Relaxed surfaces of AlIn4Zr5 (P4/m)

Miller indices refer to the conventional cell with roughly a = 7.0 Å, c = 4.4 Å. A slab's termination, or an adsorbate's site, needn't be the most stable one. Unless it was free, the lattice is the bulk crystal's, which may come from another functional.

A (121) slab (5 Al, 20 In and 25 Zr atoms), relaxed in r2SCAN:
50
Lattice="8.2501 0 0 -3.5619 10.203 0 0 0 25.246" pbc="T T F"
In 1.167 6.122 7.335
In 5.915 2.011 7.371
In 3.522 4.067 7.405
In -1.234 8.191 7.371
Zr 2.904 1.038 7.639
Zr 0.608 3.026 7.628
Zr -1.759 5.102 7.623
Zr 4.122 7.181 7.606
Zr 1.766 9.211 7.606
Al 4.675 10.191 7.565
In 4.669 0.693 10.084
Zr 7.641 1.676 10.074
Al 2.33 2.705 10.075
Zr 5.236 3.715 10.097
In 0.011 4.721 10.081
Zr 2.924 5.722 10.088
In 5.856 6.771 10.115
Zr 0.55 7.783 10.074
In 3.511 8.839 10.076
Zr -1.824 9.85 10.084
Zr 6.469 0.326 12.623
In 1.169 1.369 12.595
Zr 4.088 2.393 12.603
In 7.014 3.419 12.625
Zr 1.765 4.406 12.604
Al 4.688 5.427 12.623
Zr -0.639 6.449 12.642
In 2.362 7.436 12.621
Zr 5.288 8.462 12.643
In -0.043 9.486 12.651
In 3.52 4.084 15.131
Zr 4.14 7.14 15.149
Zr 2.951 1.005 15.162
In 5.865 2.016 15.17
Zr 0.576 3.071 15.172
Zr 6.453 5.133 15.158
In 1.115 6.134 15.165
Al -1.204 8.15 15.171
Zr 1.735 9.179 15.172
In -3.543 10.162 15.162
Zr 7.61 1.644 17.64
Zr 5.254 3.674 17.64
Zr 2.885 5.753 17.623
Zr 0.518 7.829 17.618
Zr -1.777 9.817 17.607
Al 4.701 0.664 17.681
In 5.854 6.788 17.841
In 2.36 2.664 17.875
In -0.041 4.733 17.911
In 3.461 8.844 17.875

A (310) slab (5 Al, 20 In and 25 Zr atoms), relaxed in r2SCAN:
50
Lattice="4.3976 0 0 0 22.0737 0 0 0 23.8902" pbc="T T F"
In 0 2.194 7.449
In 0 19.811 7.434
In 0 6.653 7.492
In 0 11.067 7.463
Zr 2.199 4.417 7.585
Zr 2.199 8.857 7.626
Zr 2.199 13.359 7.554
Al 0 15.458 7.642
Zr 2.199 17.549 7.552
Zr 2.199 22.038 7.588
Al 0 8.85 9.639
In 0 0.002 9.726
In 0 4.384 9.72
Zr 2.199 11.037 9.73
In 0 13.278 9.671
In 0 17.634 9.688
Zr 2.199 2.192 9.801
Zr 2.199 6.653 9.753
Zr 2.199 15.463 9.778
Zr 2.199 19.837 9.765
Al 0 2.207 11.945
Zr 2.199 4.392 11.934
In 0 6.652 11.909
Zr 2.199 8.835 11.878
In 0 11.011 11.885
Zr 2.199 13.244 11.945
Zr 2.199 0.023 11.956
In 0 15.478 12.005
Zr 2.199 17.654 12.012
In 0 19.837 11.981
Zr 2.199 2.223 14.089
Zr 2.199 6.652 14.125
Zr 2.199 11.026 14.113
Zr 2.199 19.835 14.137
In 0 0.031 14.17
In 0 4.413 14.164
In 0 8.854 14.203
In 0 13.21 14.219
Zr 2.199 15.451 14.16
Al 0 17.638 14.251
Al 0 11.031 16.248
Zr 2.199 4.451 16.303
Zr 2.199 8.94 16.338
Zr 2.199 13.129 16.337
Zr 2.199 17.631 16.264
Zr 2.199 22.071 16.306
In 0 2.221 16.441
In 0 15.421 16.427
In 0 19.836 16.398
In 0 6.677 16.456

A (100) slab (4 Al, 16 In and 20 Zr atoms), relaxed in r2SCAN with the first 16 atoms held:
40
Lattice="6.9803 0 0 0 8.7952 0 0 0 28.9606" pbc="T T F"
Zr 6.299 2.199 12.323
Zr 6.299 6.596 12.323
In 1.382 0 13.011
In 1.382 4.398 13.011
Zr 3.49 2.199 13.746
Zr 3.49 6.596 13.746
In 5.599 0 14.48
In 5.599 4.398 14.48
Zr 0.681 2.199 15.168
Zr 0.681 6.596 15.168
In 2.756 0 15.854
In 2.756 4.398 15.854
Zr 4.913 2.199 16.555
Zr 4.913 6.596 16.555
Al 0 0 17.236
Al 0 4.398 17.236
In 5.784 0 7.598
Zr 0.767 2.169 8.389
Zr 0.767 6.626 8.389
In 2.824 0 8.776
In 2.75 4.398 8.833
Zr 4.891 2.237 9.508
Zr 4.891 6.559 9.508
Al 0.007 4.398 10.177
Al 0.012 0 10.281
Zr 2.122 2.182 10.995
Zr 2.122 6.613 10.995
In 4.277 0 11.58
In 4.258 4.398 11.621
Zr 2.034 2.216 17.87
Zr 2.034 6.579 17.87
In 4.237 4.398 18.561
In 4.256 0 18.757
Zr 6.329 2.192 19.332
Zr 6.329 6.604 19.332
In 1.398 0 20.027
In 1.287 4.398 20.077
Zr 3.349 2.281 20.55
Zr 3.349 6.514 20.55
In 5.384 4.398 21.347

A (210) slab (8 Al, 32 In and 40 Zr atoms), relaxed in r2SCAN with the first 30 atoms held:
80
Lattice="8.7952 0 0 0 15.6085 0 0 0 27.4868" pbc="T T F"
Zr 2.199 1.561 11.529
Zr 6.596 1.561 11.529
In 0 14.955 11.815
In 4.398 14.955 11.815
Zr 2.199 12.802 12.122
Zr 6.596 12.802 12.122
In 0 10.64 12.436
In 4.398 10.64 12.436
Zr 2.199 8.397 12.774
Zr 6.596 8.397 12.774
Al 0 6.243 13.09
Al 4.398 6.243 13.09
Zr 2.199 4.089 13.405
Zr 6.596 4.089 13.405
In 0 1.847 13.743
In 4.398 1.847 13.743
Zr 2.199 15.293 14.058
Zr 6.596 15.293 14.058
In 0 13.14 14.365
In 4.398 13.14 14.365
Zr 2.199 10.926 14.651
Zr 6.596 10.926 14.651
In 0 8.712 14.937
In 4.398 8.712 14.937
Zr 2.199 6.559 15.244
Zr 6.596 6.559 15.244
In 0 4.397 15.558
In 4.398 4.397 15.558
Zr 2.199 2.154 15.896
Zr 6.596 2.154 15.896
In 0 14.082 7.573
Zr 2.195 12.031 8.039
Zr 6.6 12.031 8.039
In 0 9.934 8.105
In 4.398 9.901 8.086
Zr 2.188 7.757 8.445
Zr 6.607 7.757 8.445
In 0 5.586 8.616
In 4.398 5.589 8.609
Zr 2.193 3.449 9.051
Zr 6.602 3.449 9.051
In 0 1.259 9.177
In 4.398 1.32 9.233
Zr 2.232 14.689 9.612
Zr 6.563 14.689 9.612
Al 4.398 12.502 9.932
Al 0 12.447 9.999
Zr 2.212 10.265 10.366
Zr 6.583 10.265 10.366
In 4.398 8.036 10.589
In 0 8.051 10.593
Zr 2.195 5.922 10.965
Zr 6.6 5.922 10.965
In 0 3.769 11.212
In 4.398 3.768 11.196
Al 0 0 16.295
Al 4.398 -0.001 16.276
Zr 2.204 13.452 16.512
Zr 6.591 13.452 16.512
In 0 11.285 16.897
In 4.398 11.268 16.887
Zr 2.168 9.109 17.085
Zr 6.627 9.109 17.085
In 4.398 6.94 17.429
In 0 6.846 17.664
Zr 2.211 4.674 17.832
Zr 6.584 4.674 17.832
In 0 2.448 18.117
In 4.398 2.482 18.178
Zr 2.194 0.289 18.313
Zr 6.602 0.289 18.313
In 0 13.764 18.782
In 4.398 13.765 18.775
Zr 2.206 11.526 19.021
Zr 6.589 11.526 19.021
Al 0 9.468 19.207
Al 4.398 9.496 19.174
Zr 2.294 7.525 19.537
Zr 6.501 7.525 19.537
In 4.398 5.325 19.963
